Relaxed crystal structures

Ti2Al2C (P-3m1), relaxed in r2SCAN+rVV10:
{"group": "P-3m1", "cell": {"a": 3.036, "c": 8.863}, "sites": [["C", "1a", 0, 0, 0], ["Ti", "2d", "1/3", "2/3", 0.1319], ["Al", "2d", "2/3", "1/3", 0.3802]]}

Hf4In3AlC2 (P-6m2), relaxed in r2SCAN+rVV10:
{"group": "P-6m2", "cell": {"a": 3.261, "c": 20.349}, "sites": [["Al", "1c", "1/3", "2/3", 0], ["Hf", "2i", "2/3", "1/3", 0.1143], ["C", "2g", 0, 0, 0.1758], ["Hf", "2h", "1/3", "2/3", 0.237], ["In", "2i", "2/3", "1/3", 0.3587], ["In", "1d", "1/3", "2/3", 0.5]]}

Ti7Cd2Al2C4 (P-3m1), relaxed in r2SCAN+rVV10:
{"group": "P-3m1", "cell": {"a": 3.067, "c": 25.759}, "sites": [["Ti", "1a", 0, 0, 0], ["C", "2d", "1/3", "2/3", 0.0501], ["Ti", "2d", "2/3", "1/3", 0.0917], ["Al", "2c", 0, 0, 0.1805], ["Ti", "2d", "2/3", "1/3", 0.2684], ["C", "2d", "1/3", "2/3", 0.3132], ["Ti", "2c", 0, 0, 0.3566], ["Cd", "2d", "2/3", "1/3", 0.4508]]}

Ti2Nb4Cd4Al2C3 (R-3m), relaxed in r2SCAN+rVV10:
{"group": "R-3m", "cell": {"a": 3.091, "c": 85.286}, "sites": [["C", "3a", 0, 0, 0], ["Nb", "6c", 0, 0, 0.3186], ["Al", "6c", 0, 0, 0.3742], ["Nb", "6c", 0, 0, 0.2661], ["C", "6c", 0, 0, 0.0824], ["Ti", "6c", 0, 0, 0.4285], ["Cd", "6c", 0, 0, 0.2102], ["Cd", "6c", 0, 0, 0.1522]]}

Ti2Nb4Hg4Al2C3 (R-3m), relaxed in r2SCAN+rVV10:
{"group": "R-3m", "cell": {"a": 3.119, "c": 84.859}, "sites": [["C", "3a", 0, 0, 0], ["Nb", "6c", 0, 0, 0.3187], ["Al", "6c", 0, 0, 0.3741], ["Nb", "6c", 0, 0, 0.2662], ["C", "6c", 0, 0, 0.0823], ["Ti", "6c", 0, 0, 0.4283], ["Hg", "6c", 0, 0, 0.2115], ["Hg", "6c", 0, 0, 0.1515]]}

Sc2Hf5Tl2Al2C4 (P-3m1), relaxed in r2SCAN+rVV10:
{"group": "P-3m1", "cell": {"a": 3.302, "c": 26.911}, "sites": [["Hf", "1a", 0, 0, 0], ["C", "2d", "1/3", "2/3", 0.0512], ["Hf", "2d", "2/3", "1/3", 0.0947], ["Al", "2c", 0, 0, 0.1813], ["Hf", "2d", "2/3", "1/3", 0.2672], ["C", "2d", "1/3", "2/3", 0.3128], ["Sc", "2c", 0, 0, 0.3578], ["Tl", "2d", "2/3", "1/3", 0.4525]]}

Ti9Cd2Tl2Al2C5 (P3m1), relaxed in r2SCAN+rVV10:
{"group": "P3m1", "cell": {"a": 3.105, "c": 35.447}, "sites": [["Al", "1a", 0, 0, 0], ["Ti", "1b", "1/3", "2/3", 0.0634], ["C", "1c", "2/3", "1/3", 0.096], ["Ti", "1a", 0, 0, 0.1265], ["Tl", "1b", "1/3", "2/3", 0.1954], ["Tl", "1c", "2/3", "1/3", 0.274], ["Ti", "1a", 0, 0, 0.343], ["C", "1b", "1/3", "2/3", 0.3734], ["Ti", "1c", "2/3", "1/3", 0.406], ["Al", "1a", 0, 0, 0.4696], ["Ti", "1c", "2/3", "1/3", 0.5332], ["C", "1b", "1/3", "2/3", 0.5656], ["Ti", "1a", 0, 0, 0.5967], ["Cd", "1c", "2/3", "1/3", 0.6648], ["Cd", "1a", 0, 0, 0.7355], ["Ti", "1c", "2/3", "1/3", 0.8038], ["C", "1b", "1/3", "2/3", 0.8331], ["Ti", "1a", 0, 0, 0.8698], ["C", "1c", "2/3", "1/3", 0.9059], ["Ti", "1b", "1/3", "2/3", 0.9359]]}

Ti9Cd2Tl2Al2C5 (R3m), relaxed in r2SCAN+rVV10:
{"group": "R3m", "cell": {"a": 3.104, "c": 106.425}, "sites": [["Al", "3a", 0, 0, 0], ["Ti", "3a", 0, 0, 0.3545], ["C", "3a", 0, 0, 0.6987], ["Ti", "3a", 0, 0, 0.0422], ["Tl", "3a", 0, 0, 0.3982], ["Tl", "3a", 0, 0, 0.4252], ["Ti", "3a", 0, 0, 0.7812], ["C", "3a", 0, 0, 0.1247], ["Ti", "3a", 0, 0, 0.4689], ["Al", "3a", 0, 0, 0.8234], ["Ti", "3a", 0, 0, 0.5113], ["C", "3a", 0, 0, 0.1887], ["Ti", "3a", 0, 0, 0.8658], ["Cd", "3a", 0, 0, 0.5551], ["Cd", "3a", 0, 0, 0.9119], ["Ti", "3a", 0, 0, 0.6013], ["C", "3a", 0, 0, 0.2777], ["Ti", "3a", 0, 0, 0.9566], ["C", "3a", 0, 0, 0.6353], ["Ti", "3a", 0, 0, 0.3119]]}

Ti9Cd2Tl2Al2C5 (R3m), relaxed in r2SCAN:
{"group": "R3m", "cell": {"a": 3.112, "c": 106.811}, "sites": [["Al", "3a", 0, 0, 0], ["Ti", "3a", 0, 0, 0.3545], ["C", "3a", 0, 0, 0.6986], ["Ti", "3a", 0, 0, 0.0421], ["Tl", "3a", 0, 0, 0.3981], ["Tl", "3a", 0, 0, 0.4252], ["Ti", "3a", 0, 0, 0.7813], ["C", "3a", 0, 0, 0.1248], ["Ti", "3a", 0, 0, 0.4689], ["Al", "3a", 0, 0, 0.8234], ["Ti", "3a", 0, 0, 0.5113], ["C", "3a", 0, 0, 0.1887], ["Ti", "3a", 0, 0, 0.8656], ["Cd", "3a", 0, 0, 0.5551], ["Cd", "3a", 0, 0, 0.912], ["Ti", "3a", 0, 0, 0.6015], ["C", "3a", 0, 0, 0.2778], ["Ti", "3a", 0, 0, 0.9567], ["C", "3a", 0, 0, 0.6354], ["Ti", "3a", 0, 0, 0.3119]]}

Ti4Cd2AlC2Bi (P-3m1), relaxed in r2SCAN+rVV10:
{"group": "P-3m1", "cell": {"a": 3.126, "c": 38.989}, "sites": [["Bi", "2d", "2/3", "1/3", 0.0504], ["Ti", "2c", 0, 0, 0.1138], ["C", "2d", "1/3", "2/3", 0.142], ["Ti", "2d", "2/3", "1/3", 0.1713], ["Al", "2c", 0, 0, 0.2288], ["Ti", "2d", "2/3", "1/3", 0.2865], ["C", "2d", "1/3", "2/3", 0.3158], ["Ti", "2c", 0, 0, 0.3439], ["Cd", "2d", "2/3", "1/3", 0.4053], ["Cd", "2d", "1/3", "2/3", 0.4684]]}

Ti3NbCd2AlPbC2 (R-3m), relaxed in r2SCAN+rVV10:
{"group": "R-3m", "cell": {"a": 3.11, "c": 116.98}, "sites": [["Pb", "6c", 0, 0, 0.0147], ["Ti", "6c", 0, 0, 0.37], ["C", "6c", 0, 0, 0.7128], ["Ti", "6c", 0, 0, 0.056], ["Al", "6c", 0, 0, 0.4084], ["Nb", "6c", 0, 0, 0.0943], ["C", "6c", 0, 0, 0.7719], ["Ti", "6c", 0, 0, 0.4479], ["Cd", "6c", 0, 0, 0.135], ["Cd", "6c", 0, 0, 0.8228]]}

Ti9Cd2Tl2Al2C5 (P-6m2), relaxed in r2SCAN+rVV10:
{"group": "P-6m2", "cell": {"a": 3.1, "c": 71.194}, "sites": [["Tl", "1a", 0, 0, 0], ["Ti", "2h", "1/3", "2/3", 0.0341], ["C", "2i", "2/3", "1/3", 0.0496], ["Ti", "2g", 0, 0, 0.0657], ["Al", "2h", "1/3", "2/3", 0.0974], ["Ti", "2g", 0, 0, 0.1294], ["C", "2i", "2/3", "1/3", 0.1443], ["Ti", "2h", "1/3", "2/3", 0.1623], ["C", "2g", 0, 0, 0.1805], ["Ti", "2i", "2/3", "1/3", 0.195], ["Tl", "2h", "1/3", "2/3", 0.2294], ["Ti", "2i", "2/3", "1/3", 0.2635], ["C", "2g", 0, 0, 0.2789], ["Ti", "2h", "1/3", "2/3", 0.2951], ["Al", "2i", "2/3", "1/3", 0.3268], ["Ti", "2h", "1/3", "2/3", 0.3585], ["C", "2g", 0, 0, 0.3746], ["Ti", "2i", "2/3", "1/3", 0.39], ["Cd", "2h", "1/3", "2/3", 0.4238], ["Cd", "2g", 0, 0, 0.459], ["Tl", "1d", "1/3", "2/3", 0.5]]}

Ti2Nb4Cd4Al2C3 (P-3m1), relaxed in r2SCAN+rVV10:
{"group": "P-3m1", "cell": {"a": 3.093, "c": 28.353}, "sites": [["C", "1a", 0, 0, 0], ["Nb", "2d", "2/3", "1/3", 0.0442], ["Al", "2d", "1/3", "2/3", 0.1229], ["Nb", "2d", "2/3", "1/3", 0.2021], ["C", "2c", 0, 0, 0.2477], ["Ti", "2d", "1/3", "2/3", 0.2862], ["Cd", "2d", "2/3", "1/3", 0.3702], ["Cd", "2d", "1/3", "2/3", 0.4568]]}
